Relaxed structures: P-6m2 WC(11-20) on Pbca HfO2(011)

4 cells of WC(11-20) on 1 of HfO2(011), with [1-100] along [100]; the film is strained by +0.1% and −0.7% in the plane and +0.2% along its normal. The learned potential PET-MAD placed the film on the substrate, for up to three pairs of terminations. DFT then relaxed up to 6 Å on each side of the interface, with the rest of the substrate held and the rest of the film rigid, and the same atoms of each slab alone.

The interface (32 C, 32 Hf, 64 O and 32 W atoms), relaxed in r2SCAN+rVV10:
160
Lattice="5.037 0 0 0 11.2489 0 0 0 43.2" pbc="T T F"
O 0.531 0.666 6.861
O 2.388 6.559 7.001
O 2.559 3.293 7.648
Hf 1.381 4.963 7.564
Hf 4.285 10.659 7.653
O 0.095 3.296 7.766
O 0.124 8.842 7.799
O 2.68 9.297 7.941
O 4.642 5.66 8.208
Hf 3.68 7.471 8.249
Hf 1.297 1.777 8.349
O 3.07 0.688 8.573
Hf 3.849 3.843 9.241
O 0.369 11.083 9.342
O 2.065 5.073 9.399
Hf 1.353 9.248 9.545
O 2.563 7.576 10.025
O 0.026 7.657 10.01
O 0.064 2.301 10.104
O 2.558 2.433 10.281
O 3.097 10.027 10.535
Hf 3.752 0.721 10.594
O 4.475 5.002 10.872
Hf 1.214 6.138 10.94
Hf 3.833 8.391 11.627
O 0.644 9.457 11.618
Hf 1.23 2.569 11.942
O 1.879 4.489 12.055
O 2.506 0.842 12.257
O 5.025 0.785 12.366
O 2.506 6.882 12.474
O 5.025 6.825 12.583
O 4.375 3.171 12.802
Hf 3.749 5.109 12.881
O 3.181 9.522 13.181
Hf 1.288 10.563 13.205
Hf 3.749 1.519 13.945
O 1.856 2.561 13.969
Hf 1.288 6.974 14.269
O 0.662 8.912 14.348
O 0.012 5.258 14.567
O 2.531 5.201 14.675
O 0.012 0.049 14.784
O 2.531 11.241 14.893
O 3.181 7.588 15.111
Hf 3.807 9.525 15.191
O 4.375 2.689 15.491
Hf 1.23 3.731 15.515
Hf 3.807 5.936 16.255
O 0.662 6.977 16.278
Hf 1.23 0.142 16.579
O 1.856 2.079 16.658
O 2.506 9.674 16.877
O 5.025 9.617 16.985
O 2.506 4.465 17.094
O 5.025 4.408 17.203
O 4.375 0.755 17.421
Hf 3.749 2.692 17.5
O 3.181 7.105 17.801
Hf 1.288 8.147 17.825
O 1.856 0.144 18.588
Hf 3.749 10.352 18.565
Hf 1.288 4.558 18.889
O 0.662 6.495 18.968
O 0.012 2.841 19.187
O 2.531 2.785 19.295
O 0.012 8.881 19.404
O 2.542 8.821 19.528
O 3.176 5.169 19.73
Hf 3.823 7.088 19.799
Hf 1.212 1.324 20.147
O 4.36 0.224 20.159
Hf 3.815 3.546 20.918
O 0.668 4.583 20.888
Hf 1.237 8.941 21.185
O 1.838 10.912 21.316
O 2.538 7.244 21.506
O 0.008 7.254 21.508
O 5.015 2.002 21.79
O 2.474 2.069 21.798
Hf 3.68 0.349 22.151
O 4.487 9.666 22.319
O 3.271 4.719 22.444
Hf 1.377 5.691 22.436
Hf 3.742 7.808 23.174
O 1.802 8.885 23.193
O 0.745 3.997 23.492
Hf 1.268 2.082 23.595
O 4.836 0.636 23.82
O 0.12 6.482 23.816
O 2.327 0.29 24.075
O 2.696 6.352 24.284
Hf 0.63 10.123 24.267
O 3.047 2.95 24.515
Hf 4.196 4.8 24.507
O 3.954 9.031 24.823
W 2.528 0.614 26.237
C 0.953 1.952 26.26
W 2.462 3.456 26.347
C 0.858 4.814 26.343
W 2.417 6.169 26.32
C 1.002 7.72 26.431
W 2.563 8.998 26.366
C 1.062 10.418 26.403
W 0.047 0.599 27.667
C 3.361 1.991 27.672
W 5.028 3.408 27.671
W 5.03 6.227 27.682
C 3.371 7.614 27.724
W 0.054 9.039 27.735
C 3.407 10.467 27.701
C 3.326 4.821 27.757
C 0.842 2.003 29.146
W 2.541 0.603 29.162
W 2.516 3.41 29.191
C 0.829 4.817 29.163
W 2.519 6.221 29.194
C 0.846 7.627 29.17
W 2.537 9.044 29.18
C 0.87 10.457 29.168
W 0.011 0.604 30.612
C 3.37 2.002 30.627
W 0.004 3.411 30.612
C 3.365 4.817 30.637
W 0.003 6.223 30.618
C 3.371 7.636 30.634
W 0.012 9.04 30.622
C 3.379 10.447 30.631
W 2.525 0.601 32.079
C 0.842 2.006 32.076
W 2.525 3.414 32.079
C 0.842 4.819 32.076
W 2.525 6.226 32.079
C 0.842 7.631 32.076
W 2.525 9.038 32.079
C 0.842 10.443 32.076
W 0.015 0.601 33.526
C 3.362 2.005 33.526
W 0.015 3.413 33.526
C 3.362 4.817 33.526
W 0.015 6.225 33.526
C 3.362 7.63 33.526
W 0.015 9.037 33.526
C 3.362 10.442 33.526
W 2.532 0.602 35.029
C 0.858 2.005 35
W 2.532 3.414 35.029
C 0.858 4.817 35
W 2.532 6.226 35.029
C 0.858 7.629 35
W 2.532 9.038 35.029
C 0.858 10.441 35
W 4.95 0.6 36.335
C 3.486 2.004 36.296
W 4.95 3.412 36.335
C 3.486 4.816 36.296
W 4.95 6.224 36.335
C 3.486 7.628 36.296
W 4.95 9.036 36.335
C 3.486 10.441 36.296

The strained slab of P-6m2 WC(11-20) alone (32 C and 32 W atoms), relaxed in r2SCAN+rVV10:
64
Lattice="5.037 0 0 0 11.2489 0 0 0 23.04" pbc="T T F"
W 2.454 0.577 6.535
W 2.454 3.389 6.535
W 2.454 6.201 6.535
W 2.454 9.013 6.535
C 0.99 1.983 6.587
C 0.99 4.795 6.587
C 0.99 7.607 6.587
C 0.99 10.419 6.587
W 0.026 0.577 7.885
C 3.399 1.983 7.89
W 0.026 3.389 7.885
C 3.399 4.795 7.89
W 0.026 6.201 7.885
C 3.399 7.607 7.89
W 0.026 9.013 7.885
C 3.399 10.42 7.89
W 2.548 0.577 9.353
C 0.866 1.983 9.352
W 2.548 3.389 9.353
C 0.866 4.795 9.352
W 2.548 6.201 9.353
C 0.866 7.607 9.352
W 2.548 9.013 9.353
C 0.866 10.419 9.352
W 0.022 0.577 10.798
C 3.384 1.983 10.807
W 0.022 3.389 10.798
C 3.384 4.795 10.807
W 0.022 6.201 10.798
C 3.384 7.607 10.807
W 0.022 9.013 10.798
C 3.384 10.42 10.807
W 2.542 0.577 12.255
C 0.859 1.982 12.252
W 2.542 3.389 12.255
C 0.859 4.794 12.252
W 2.542 6.202 12.255
C 0.859 7.606 12.252
W 2.542 9.014 12.255
C 0.859 10.419 12.252
W 0.033 0.577 13.702
C 3.379 1.981 13.702
W 0.033 3.389 13.702
C 3.379 4.793 13.702
W 0.033 6.201 13.702
C 3.379 7.605 13.702
W 0.033 9.013 13.702
C 3.379 10.418 13.702
W 2.549 0.577 15.205
C 0.875 1.98 15.176
W 2.549 3.39 15.205
C 0.875 4.793 15.176
W 2.549 6.202 15.205
C 0.875 7.605 15.176
W 2.549 9.014 15.205
C 0.875 10.417 15.176
W 4.967 0.576 16.511
C 3.503 1.98 16.472
W 4.967 3.388 16.511
C 3.503 4.792 16.472
W 4.967 6.2 16.511
C 3.503 7.604 16.472
W 4.967 9.012 16.511
C 3.503 10.416 16.472
